Relaxed structures: P-6m2 NbN(10-10) on R-3m CdCN2(11-20)

7 cells of NbN(10-10) on 2 of CdCN2(11-20), with [1-21-6] along [2-201]; the film is strained by +2.2% and −1.8% in the plane and −0.1% along its normal. The learned potential PET-MAD placed the film on the substrate, for up to three pairs of terminations. DFT then relaxed up to 6 Å on each side of the interface, with the rest of the substrate held and the rest of the film rigid, and the same atoms of each slab alone.

The interface (22 C, 22 Cd, 79 N and 35 Nb atoms), relaxed in r2SCAN+rVV10:
158
Lattice="2.9054 5.6427 0 -7.6398 5.6427 0 0 0 44.8" pbc="T T F"
N 0.442 2.125 7.112
C -3.815 2.818 7.1
N -2.801 3.514 7.111
N -1.925 7.767 7.112
C -6.182 8.461 7.1
N -5.169 9.156 7.111
Cd -7.633 5.641 7.311
Cd -2.36 5.641 7.311
Cd -1.18 2.823 8.73
Cd -3.547 8.466 8.73
N -6.079 5.076 8.932
N -0.807 5.076 8.932
C -4.996 5.644 8.915
C 0.277 5.643 8.915
N -3.914 6.213 8.926
N 1.359 6.213 8.926
N 0.326 2.33 10.603
C -3.82 2.821 10.608
C 1.452 2.821 10.608
N -2.695 3.315 10.602
N -2.041 7.972 10.603
N -5.062 8.958 10.602
Cd -7.638 5.643 10.659
Cd -2.365 5.643 10.659
Cd -1.184 2.821 12.373
N -6.138 5.167 12.373
N -0.865 5.167 12.373
C -5.004 5.643 12.373
C 0.269 5.643 12.373
N -3.869 6.119 12.373
N 1.403 6.119 12.373
Cd -3.551 8.464 12.373
Cd 0 0 14.14
N 0.319 2.346 14.14
C -3.82 2.821 14.14
C 1.453 2.821 14.14
N -2.686 3.297 14.14
Cd -2.367 5.643 14.14
N -2.049 7.988 14.14
N -5.053 8.94 14.14
Cd -1.184 2.821 15.906
N -6.138 5.167 15.906
N -0.865 5.167 15.906
C -5.004 5.643 15.906
C 0.269 5.643 15.906
N -3.869 6.119 15.906
N 1.403 6.119 15.906
Cd -3.551 8.464 15.906
Cd 0 0 17.673
N 0.319 2.346 17.673
C -3.82 2.821 17.673
C 1.453 2.821 17.673
N -2.686 3.297 17.673
Cd -2.367 5.643 17.673
N -2.049 7.988 17.673
N -5.053 8.94 17.673
Cd -1.184 2.821 19.439
N -6.138 5.167 19.439
N -0.865 5.167 19.439
C -5.004 5.643 19.439
C 0.269 5.643 19.439
N -3.869 6.119 19.439
N 1.403 6.119 19.439
Cd -3.551 8.464 19.439
N -5.125 8.937 21.095
C -3.825 2.83 21.216
C 1.388 2.816 21.182
N -2.692 3.297 21.186
Cd -2.344 5.632 21.164
Cd 2.824 5.63 21.185
N 0.256 2.342 21.276
N -2.053 7.991 21.25
C -5.08 5.643 22.807
N -3.944 6.094 22.77
N -6.211 5.182 22.875
Cd -3.627 8.427 22.933
N 1.265 6.173 22.998
Cd -1.285 2.798 23.095
N -0.944 5.106 23.086
C 0.163 5.641 23.064
N -5.204 9.242 24.277
N -3.239 3.172 24.446
C 1.414 2.997 24.508
Cd 0.034 0.122 24.591
Cd -2.706 5.388 24.559
C -1.371 8.207 24.621
N 0.375 2.408 24.837
N -2.444 7.625 24.857
N -3.105 5.332 26.82
N -7.25 6.064 26.836
N -1.388 2.925 26.924
N 0.949 4.548 26.897
N -0.744 6.916 26.944
N -4.902 7.729 26.856
N -2.561 9.433 26.898
Nb 0.667 2.511 27.324
Nb -2.841 7.401 27.294
Nb -3.392 3.31 27.466
Nb -1.056 4.916 27.511
Nb -5.18 5.74 27.492
Nb 1.238 6.537 27.515
Nb -4.614 9.729 27.491
N -0.475 1.694 29.208
N -2.247 4.133 29.233
N -6.355 4.929 29.229
N -4.017 6.536 29.209
N -1.675 8.162 29.197
N -5.771 8.954 29.209
N 0.092 5.726 29.256
Nb -6.066 6.947 30.046
Nb -3.727 8.549 30.045
Nb -2.531 2.11 30.063
Nb -0.188 3.705 30.055
Nb -4.3 4.526 30.055
Nb 2.147 5.326 30.062
Nb -1.972 6.153 30.051
N -1.361 2.912 31.763
N 0.976 4.524 31.763
N -3.129 5.33 31.763
N -7.233 6.136 31.763
N -0.792 6.942 31.763
N -4.897 7.748 31.763
N -2.56 9.361 31.763
Nb 0.69 2.509 32.61
Nb -3.415 3.315 32.61
Nb -1.078 4.927 32.61
Nb -5.182 5.733 32.61
Nb 1.258 6.54 32.61
Nb -2.846 7.346 32.61
Nb -4.614 9.764 32.61
N -0.48 1.703 34.315
N -2.248 4.122 34.315
N -6.352 4.928 34.315
N 0.089 5.734 34.315
N -4.016 6.54 34.315
N -1.679 8.152 34.315
N -5.783 8.958 34.315
Nb -2.531 2.105 35.171
Nb -0.194 3.718 35.171
Nb -4.299 4.524 35.171
Nb 2.142 5.33 35.171
Nb -1.962 6.136 35.171
Nb -6.066 6.942 35.171
Nb -3.73 8.554 35.171
N -1.362 2.911 36.861
N 0.974 4.523 36.861
N -3.13 5.329 36.861
N -7.234 6.136 36.861
N -0.794 6.942 36.861
N -4.898 7.748 36.861
N -2.561 9.36 36.861
Nb 0.694 2.511 37.688
Nb -3.411 3.317 37.688
Nb -1.074 4.929 37.688
Nb -5.179 5.736 37.688
Nb 1.262 6.542 37.688
Nb -2.842 7.348 37.688
Nb -4.61 9.766 37.688

The strained slab of P-6m2 NbN(10-10) alone (35 N and 35 Nb atoms), relaxed in r2SCAN+rVV10:
70
Lattice="2.9054 5.6427 0 -7.6398 5.6427 0 0 0 24" pbc="T T F"
N -1.374 2.94 6.61
N 0.962 4.552 6.609
N -3.142 5.358 6.61
N -7.246 6.164 6.61
N -0.806 6.971 6.609
N -4.91 7.777 6.609
N -2.573 9.389 6.609
Nb 0.678 2.537 7.197
Nb -3.427 3.343 7.197
Nb -1.09 4.955 7.197
Nb -5.195 5.762 7.197
Nb 1.246 6.568 7.197
Nb -2.858 7.374 7.197
Nb -4.626 9.792 7.197
N -0.491 1.731 8.957
N -2.258 4.149 8.957
N -6.363 4.955 8.957
N 0.078 5.762 8.957
N -4.026 6.568 8.957
N -1.69 8.18 8.957
N -5.794 8.986 8.957
Nb -2.543 2.134 9.794
Nb -0.206 3.746 9.794
Nb -4.311 4.552 9.794
Nb 2.13 5.358 9.794
Nb -1.974 6.165 9.794
Nb -6.078 6.971 9.794
Nb -3.742 8.583 9.794
N -1.374 2.94 11.505
N 0.962 4.553 11.505
N -3.142 5.359 11.505
N -7.246 6.165 11.505
N -0.806 6.971 11.505
N -4.91 7.777 11.505
N -2.573 9.389 11.505
Nb 0.676 2.538 12.353
Nb -3.428 3.344 12.353
Nb -1.091 4.956 12.353
Nb -5.196 5.762 12.353
Nb 1.245 6.568 12.353
Nb -2.859 7.374 12.353
Nb -4.627 9.793 12.353
N -0.493 1.732 14.057
N -2.261 4.15 14.057
N -6.365 4.956 14.057
N 0.075 5.763 14.057
N -4.029 6.569 14.057
N -1.692 8.181 14.057
N -5.797 8.987 14.057
Nb -2.544 2.134 14.914
Nb -0.208 3.746 14.914
Nb -4.312 4.552 14.914
Nb 2.129 5.358 14.914
Nb -1.975 6.164 14.914
Nb -6.08 6.971 14.914
Nb -3.743 8.583 14.914
N -1.376 2.94 16.603
N 0.961 4.552 16.603
N -3.143 5.358 16.603
N -7.248 6.164 16.603
N -0.807 6.97 16.603
N -4.911 7.776 16.603
N -2.575 9.389 16.603
Nb 0.68 2.54 17.43
Nb -3.424 3.346 17.43
Nb -1.088 4.958 17.43
Nb -5.192 5.764 17.43
Nb 1.249 6.57 17.43
Nb -2.855 7.376 17.43
Nb -4.623 9.795 17.43
